Relaxed structures from a DFT study of SF4 adsorbed on fluorinated α-Al2O3(0001), with 15.3 bridging F per nm²

They can include metastable forms and reference structures, such as a clean host or a free molecule. Learned potentials proposed many of the starting structures, and made any amorphous part.

A slab (Al42F46O42S), relaxed in r2SCAN+rVV10 with the first 28 atoms held:
131
Lattice="12.5758 0 0 -6.2879 10.891 0 0 0 27" pbc="T T F"
F 10.91 0.639 5
F 1.387 1.123 5.001
F 3.873 1.349 5.001
F 6.419 2.195 5.001
F 9.472 2.679 5
F -0.618 2.905 5
F 1.928 3.751 5
F 4.981 4.235 5
F 7.466 4.461 5
F -2.563 5.307 5
F 0.489 5.791 5
F 2.975 6.017 5
F 5.521 6.863 5
F -4.002 7.347 5
F -1.516 7.573 5
F 1.03 8.419 5.001
F 4.082 8.903 5
F 6.568 9.129 5
F -3.462 9.975 5
F -0.409 10.459 5
F 2.077 10.684 5
Al 5.391 1.038 5.824
Al 0.899 2.593 5.824
Al 8.984 4.149 5.824
Al 4.492 5.705 5.824
Al 0.001 7.261 5.824
Al -4.49 8.817 5.824
Al 3.594 10.373 5.824
Al 2.696 0.519 6.153
Al 10.78 2.075 6.152
Al 6.289 3.631 6.153
Al 1.797 5.186 6.152
Al -2.694 6.742 6.152
Al 5.39 8.298 6.152
Al 0.899 9.854 6.153
O 4.28 0.076 7.066
O 6.779 0.556 7.066
O 9.605 0.924 7.066
O -0.212 1.632 7.066
O 2.287 2.112 7.066
O 5.114 2.48 7.066
O 7.873 3.188 7.066
O 10.371 3.668 7.065
O 0.622 4.036 7.066
O 3.381 4.744 7.066
O 5.88 5.224 7.066
O 8.706 5.591 7.065
O -1.11 6.3 7.066
O 1.389 6.78 7.066
O 4.215 7.147 7.066
O 6.975 7.856 7.065
O -3.103 8.335 7.065
O -0.276 8.704 7.066
O 2.483 9.412 7.066
O 4.982 9.891 7.066
O -4.768 10.259 7.066
Al 0 0 7.88
Al 8.086 1.556 7.882
Al 3.594 3.112 7.88
Al -0.898 4.668 7.881
Al 7.187 6.224 7.88
Al 2.696 7.779 7.882
Al -1.796 9.335 7.881
Al 5.393 1.037 8.425
Al 0.898 2.594 8.425
Al 8.983 4.148 8.425
Al 4.492 5.705 8.426
Al 0.002 7.261 8.426
Al -4.491 8.816 8.424
Al 3.593 10.372 8.426
O 8.362 0.113 9.242
O 11.188 0.483 9.241
O 1.112 0.961 9.241
O 3.872 1.669 9.239
O 6.697 2.039 9.242
O 9.197 2.517 9.242
O -0.622 3.225 9.242
O 2.206 3.594 9.242
O 4.705 4.073 9.242
O 7.463 4.78 9.241
O -2.286 5.15 9.241
O 0.214 5.629 9.242
O 2.972 6.336 9.242
O 5.799 6.707 9.243
O 8.298 7.184 9.24
O -1.519 7.892 9.242
O 1.308 8.262 9.242
O 3.807 8.74 9.241
O 6.565 9.448 9.242
O -3.183 9.818 9.239
O -0.684 10.297 9.243
Al 2.698 0.521 10.149
Al 10.78 2.076 10.164
Al 6.288 3.63 10.163
Al 1.797 5.186 10.164
Al -2.694 6.741 10.158
Al 5.39 8.298 10.164
Al 0.9 9.854 10.166
Al 12.57 0 10.476
Al 8.085 1.556 10.478
Al 3.593 3.112 10.477
Al -0.897 4.669 10.477
Al 7.186 6.223 10.474
Al 2.696 7.779 10.478
Al -1.792 9.334 10.479
F 7.056 0.401 11.31
F 9.601 1.243 11.31
F -0.483 1.47 11.31
F 2.564 1.952 11.307
F 5.108 2.797 11.31
F 7.599 3.025 11.31
F -1.927 3.514 11.31
F 0.617 4.354 11.31
F 3.107 4.579 11.312
F 6.158 5.069 11.311
F 8.7 5.912 11.311
F -1.386 6.138 11.309
F 1.667 6.624 11.31
F 4.212 7.463 11.309
F 6.706 7.693 11.313
F -2.833 8.181 11.303
F -0.279 9.02 11.31
F 2.212 9.248 11.31
F 5.257 9.734 11.308
F -4.771 10.572 11.304
F -2.291 10.801 11.311
S -4.083 9.546 13.938
F 2.472 0.194 13.96
F -2.426 9.333 13.995
F -5.711 9.9 14.037
F -4.116 9.235 15.467

A slab (Al42F46O42S), relaxed in r2SCAN+rVV10 with the first 28 atoms held:
131
Lattice="12.5758 0 0 -6.2879 10.891 0 0 0 27" pbc="T T F"
F 10.91 0.639 5
F 1.387 1.123 5.001
F 3.873 1.349 5.001
F 6.419 2.195 5.001
F 9.472 2.679 5
F -0.618 2.905 5
F 1.928 3.751 5
F 4.981 4.235 5
F 7.466 4.461 5
F -2.563 5.307 5
F 0.489 5.791 5
F 2.975 6.017 5
F 5.521 6.863 5
F -4.002 7.347 5
F -1.516 7.573 5
F 1.03 8.419 5.001
F 4.082 8.903 5
F 6.568 9.129 5
F -3.462 9.975 5
F -0.409 10.459 5
F 2.077 10.684 5
Al 5.391 1.038 5.824
Al 0.899 2.593 5.824
Al 8.984 4.149 5.824
Al 4.492 5.705 5.824
Al 0.001 7.261 5.824
Al -4.49 8.817 5.824
Al 3.594 10.373 5.824
Al 2.696 0.519 6.153
Al 10.78 2.075 6.152
Al 6.289 3.631 6.153
Al 1.797 5.186 6.152
Al -2.694 6.742 6.152
Al 5.391 8.298 6.152
Al 0.899 9.854 6.153
O 4.28 0.076 7.066
O 6.778 0.556 7.066
O 9.605 0.924 7.066
O -0.211 1.632 7.066
O 2.287 2.112 7.066
O 5.114 2.48 7.066
O 7.873 3.188 7.066
O 10.371 3.668 7.066
O 0.622 4.036 7.065
O 3.382 4.744 7.066
O 5.88 5.224 7.066
O 8.707 5.592 7.066
O -1.11 6.3 7.066
O 1.388 6.779 7.066
O 4.215 7.147 7.065
O 6.975 7.856 7.066
O -3.103 8.336 7.066
O -0.276 8.703 7.066
O 2.483 9.412 7.066
O 4.982 9.891 7.065
O -4.768 10.259 7.066
Al 0.001 0 7.881
Al 8.085 1.556 7.88
Al 3.595 3.112 7.882
Al -0.897 4.668 7.88
Al 7.187 6.224 7.881
Al 2.696 7.779 7.88
Al -1.796 9.335 7.882
Al 5.39 1.037 8.426
Al 0.901 2.593 8.425
Al 8.983 4.15 8.425
Al 4.492 5.704 8.425
Al 0.001 7.261 8.426
Al -4.49 8.817 8.426
Al 3.593 10.372 8.424
O 8.362 0.113 9.242
O 11.189 0.482 9.239
O 1.112 0.962 9.243
O 3.87 1.669 9.242
O 6.697 2.039 9.241
O 9.196 2.516 9.241
O -0.62 3.225 9.239
O 2.206 3.594 9.242
O 4.705 4.073 9.242
O 7.463 4.781 9.242
O -2.286 5.149 9.242
O 0.214 5.629 9.242
O 2.972 6.336 9.242
O 5.798 6.706 9.241
O 8.298 7.185 9.242
O -1.519 7.891 9.242
O 1.308 8.262 9.243
O 3.807 8.74 9.24
O 6.565 9.448 9.242
O -3.183 9.818 9.242
O -0.684 10.296 9.241
Al 10.782 2.077 10.149
Al 2.697 0.518 10.166
Al 6.288 3.632 10.164
Al 1.797 5.186 10.163
Al -2.694 6.742 10.164
Al 5.39 8.296 10.158
Al 0.898 9.854 10.164
Al 0.005 -0.001 10.479
Al 8.078 1.556 10.476
Al 3.594 3.111 10.478
Al -0.898 4.668 10.477
Al 7.187 6.225 10.477
Al 2.695 7.779 10.474
Al -1.795 9.335 10.478
F 7.054 0.399 11.308
F 9.601 1.237 11.304
F -0.494 1.466 11.311
F 2.564 1.957 11.31
F 5.109 2.799 11.31
F 7.601 3.026 11.31
F -1.927 3.508 11.306
F 0.616 4.353 11.31
F 3.108 4.581 11.31
F 6.157 5.07 11.31
F 8.701 5.91 11.31
F -1.384 6.135 11.311
F 1.667 6.625 11.311
F 4.209 7.468 11.311
F 6.699 7.694 11.309
F -2.825 8.18 11.31
F -0.279 9.019 11.309
F 2.214 9.249 11.313
F 5.252 9.737 11.303
F -4.771 10.575 11.31
F -2.279 10.804 11.31
S 10.286 0.213 13.938
F 11.944 0.004 13.994
F 8.658 0.562 14.036
F 10.55 1.752 13.961
F 3.966 10.791 15.467

A slab (Al42F46O42S), relaxed in r2SCAN+rVV10 with the first 28 atoms held:
131
Lattice="12.5758 0 0 -6.2879 10.891 0 0 0 27" pbc="T T F"
F 10.91 0.639 5
F 1.387 1.123 5.001
F 3.873 1.349 5.001
F 6.419 2.195 5.001
F 9.472 2.679 5
F -0.618 2.905 5
F 1.928 3.751 5
F 4.981 4.235 5
F 7.466 4.461 5
F -2.563 5.307 5
F 0.489 5.791 5
F 2.975 6.017 5
F 5.521 6.863 5
F -4.002 7.347 5
F -1.516 7.573 5
F 1.03 8.419 5.001
F 4.082 8.903 5
F 6.568 9.129 5
F -3.462 9.975 5
F -0.409 10.459 5
F 2.077 10.684 5
Al 5.391 1.038 5.824
Al 0.899 2.593 5.824
Al 8.984 4.149 5.824
Al 4.492 5.705 5.824
Al 0.001 7.261 5.824
Al -4.49 8.817 5.824
Al 3.594 10.373 5.824
Al 2.696 0.519 6.153
Al 10.78 2.074 6.152
Al 6.289 3.631 6.153
Al 1.798 5.186 6.153
Al -2.694 6.742 6.152
Al 5.39 8.298 6.152
Al 0.899 9.854 6.153
O 4.28 0.076 7.066
O 6.778 0.556 7.066
O 9.605 0.924 7.065
O -0.212 1.632 7.066
O 2.287 2.112 7.066
O 5.114 2.48 7.066
O 7.873 3.188 7.065
O 10.371 3.668 7.065
O 0.622 4.036 7.066
O 3.382 4.744 7.066
O 5.88 5.224 7.066
O 8.707 5.592 7.065
O -1.11 6.3 7.066
O 1.389 6.779 7.066
O 4.215 7.147 7.066
O 6.975 7.856 7.066
O -3.102 8.335 7.066
O -0.276 8.703 7.066
O 2.483 9.411 7.066
O 4.982 9.891 7.065
O -4.767 10.259 7.066
Al 0.001 0 7.881
Al 8.085 1.556 7.88
Al 3.594 3.112 7.883
Al -0.898 4.668 7.88
Al 7.187 6.224 7.881
Al 2.696 7.779 7.882
Al -1.795 9.336 7.881
Al 5.391 1.038 8.427
Al 0.9 2.594 8.426
Al 8.983 4.149 8.425
Al 4.492 5.705 8.426
Al 0.002 7.261 8.425
Al -4.491 8.817 8.426
Al 3.593 10.371 8.425
O 8.362 0.112 9.242
O 11.188 0.481 9.24
O 1.112 0.961 9.242
O 3.871 1.668 9.242
O 6.698 2.039 9.243
O 9.197 2.516 9.239
O -0.622 3.224 9.242
O 2.207 3.594 9.242
O 4.706 4.072 9.242
O 7.464 4.781 9.242
O -2.284 5.151 9.24
O 0.215 5.629 9.242
O 2.972 6.336 9.242
O 5.799 6.707 9.241
O 8.299 7.185 9.241
O -1.519 7.891 9.241
O 1.308 8.262 9.242
O 3.807 8.74 9.242
O 6.565 9.448 9.242
O -3.184 9.817 9.243
O -0.684 10.296 9.242
Al 2.696 0.519 10.164
Al 10.779 2.071 10.155
Al 6.289 3.631 10.165
Al 1.8 5.185 10.165
Al -2.693 6.743 10.155
Al 5.39 8.299 10.164
Al 0.899 9.853 10.163
Al 0.001 0.002 10.477
Al 8.085 1.555 10.476
Al 3.596 3.111 10.479
Al -0.891 4.669 10.475
Al 7.183 6.224 10.477
Al 2.696 7.779 10.477
Al -1.796 9.335 10.477
F 7.056 0.401 11.311
F 9.6 1.244 11.309
F -0.489 1.473 11.307
F 2.566 1.956 11.311
F 5.112 2.796 11.31
F 7.608 3.027 11.31
F -1.94 3.518 11.3
F 0.619 4.351 11.308
F 3.111 4.581 11.31
F 6.157 5.068 11.309
F 8.702 5.909 11.307
F -1.388 6.132 11.314
F 1.666 6.624 11.31
F 4.211 7.466 11.31
F 6.703 7.694 11.31
F -2.824 8.177 11.31
F -0.281 9.02 11.311
F 2.21 9.248 11.31
F 5.259 9.738 11.31
F -4.773 10.578 11.311
F -2.282 10.802 11.312
F 9.437 2.926 13.883
S 9.63 4.475 13.944
F -1.3 4.199 14.034
F 7.971 4.609 14.008
F 9.649 4.705 15.488

A slab (Al42F46O42S), relaxed in r2SCAN+rVV10 with the first 28 atoms held:
131
Lattice="12.5758 0 0 -6.2879 10.891 0 0 0 27" pbc="T T F"
F 10.91 0.639 5
F 1.387 1.123 5.001
F 3.873 1.349 5.001
F 6.419 2.195 5.001
F 9.472 2.679 5
F -0.618 2.905 5
F 1.928 3.751 5
F 4.981 4.235 5
F 7.466 4.461 5
F -2.563 5.307 5
F 0.489 5.791 5
F 2.975 6.017 5
F 5.521 6.863 5
F -4.002 7.347 5
F -1.516 7.573 5
F 1.03 8.419 5.001
F 4.082 8.903 5
F 6.568 9.129 5
F -3.462 9.975 5
F -0.409 10.459 5
F 2.077 10.684 5
Al 5.391 1.038 5.824
Al 0.899 2.593 5.824
Al 8.984 4.149 5.824
Al 4.492 5.705 5.824
Al 0.001 7.261 5.824
Al -4.49 8.817 5.824
Al 3.594 10.373 5.824
Al 2.696 0.518 6.153
Al 10.78 2.075 6.153
Al 6.289 3.631 6.153
Al 1.797 5.186 6.152
Al -2.694 6.742 6.152
Al 5.391 8.298 6.152
Al 0.899 9.854 6.153
O 4.28 0.077 7.066
O 6.778 0.556 7.066
O 9.605 0.924 7.066
O -0.212 1.632 7.066
O 2.287 2.112 7.065
O 5.114 2.48 7.066
O 7.873 3.188 7.066
O 10.372 3.668 7.066
O 0.622 4.035 7.065
O 3.381 4.744 7.066
O 5.88 5.224 7.066
O 8.707 5.591 7.066
O -1.11 6.3 7.065
O 1.389 6.779 7.066
O 4.215 7.147 7.066
O 6.975 7.856 7.066
O -3.103 8.336 7.065
O -0.276 8.704 7.066
O 2.483 9.412 7.066
O 4.982 9.891 7.066
O -4.768 10.259 7.066
Al 0.001 -0.001 7.882
Al 8.085 1.556 7.882
Al 3.594 3.111 7.88
Al -0.898 4.668 7.881
Al 7.188 6.224 7.881
Al 2.696 7.78 7.88
Al -1.796 9.336 7.881
Al 5.391 1.038 8.426
Al 0.897 2.591 8.424
Al 8.984 4.149 8.426
Al 4.494 5.706 8.425
Al 0 7.262 8.425
Al -4.49 8.817 8.426
Al 3.594 10.373 8.426
O 8.361 0.112 9.242
O 11.189 0.482 9.242
O 1.113 0.961 9.242
O 3.87 1.669 9.242
O 6.697 2.039 9.242
O 9.197 2.516 9.242
O -0.62 3.224 9.243
O 2.206 3.593 9.238
O 4.705 4.074 9.242
O 7.464 4.78 9.242
O -2.285 5.15 9.242
O 0.214 5.628 9.239
O 2.972 6.337 9.241
O 5.8 6.706 9.242
O 8.3 7.185 9.241
O -1.519 7.893 9.24
O 1.308 8.261 9.242
O 3.808 8.741 9.242
O 6.565 9.448 9.242
O -3.184 9.818 9.242
O -0.684 10.296 9.242
Al 1.798 5.183 10.146
Al 2.695 0.519 10.163
Al 10.78 2.074 10.165
Al 6.289 3.631 10.164
Al -2.693 6.743 10.162
Al 5.392 8.297 10.165
Al 0.899 9.854 10.163
Al 0 0 10.477
Al 8.085 1.556 10.478
Al 3.595 3.112 10.475
Al -0.901 4.665 10.479
Al 7.189 6.223 10.477
Al 2.699 7.784 10.476
Al -1.796 9.336 10.476
F 7.055 0.401 11.31
F 9.6 1.24 11.31
F -0.484 1.469 11.31
F 2.564 1.96 11.31
F 5.107 2.8 11.312
F 7.599 3.025 11.311
F -1.928 3.511 11.31
F 0.621 4.358 11.307
F 3.103 4.583 11.308
F 6.159 5.069 11.31
F 8.705 5.91 11.309
F -1.377 6.141 11.305
F 1.659 6.624 11.302
F 4.211 7.462 11.309
F 6.703 7.692 11.31
F -2.824 8.181 11.31
F -0.282 9.021 11.309
F 2.207 9.247 11.312
F 5.26 9.735 11.31
F -4.772 10.579 11.311
F -2.281 10.805 11.31
F 0.074 7.292 13.634
F -0.471 5.16 14.026
S 0.936 6.062 14.059
F 2.228 7.109 14.197
F 0.789 6.127 15.612
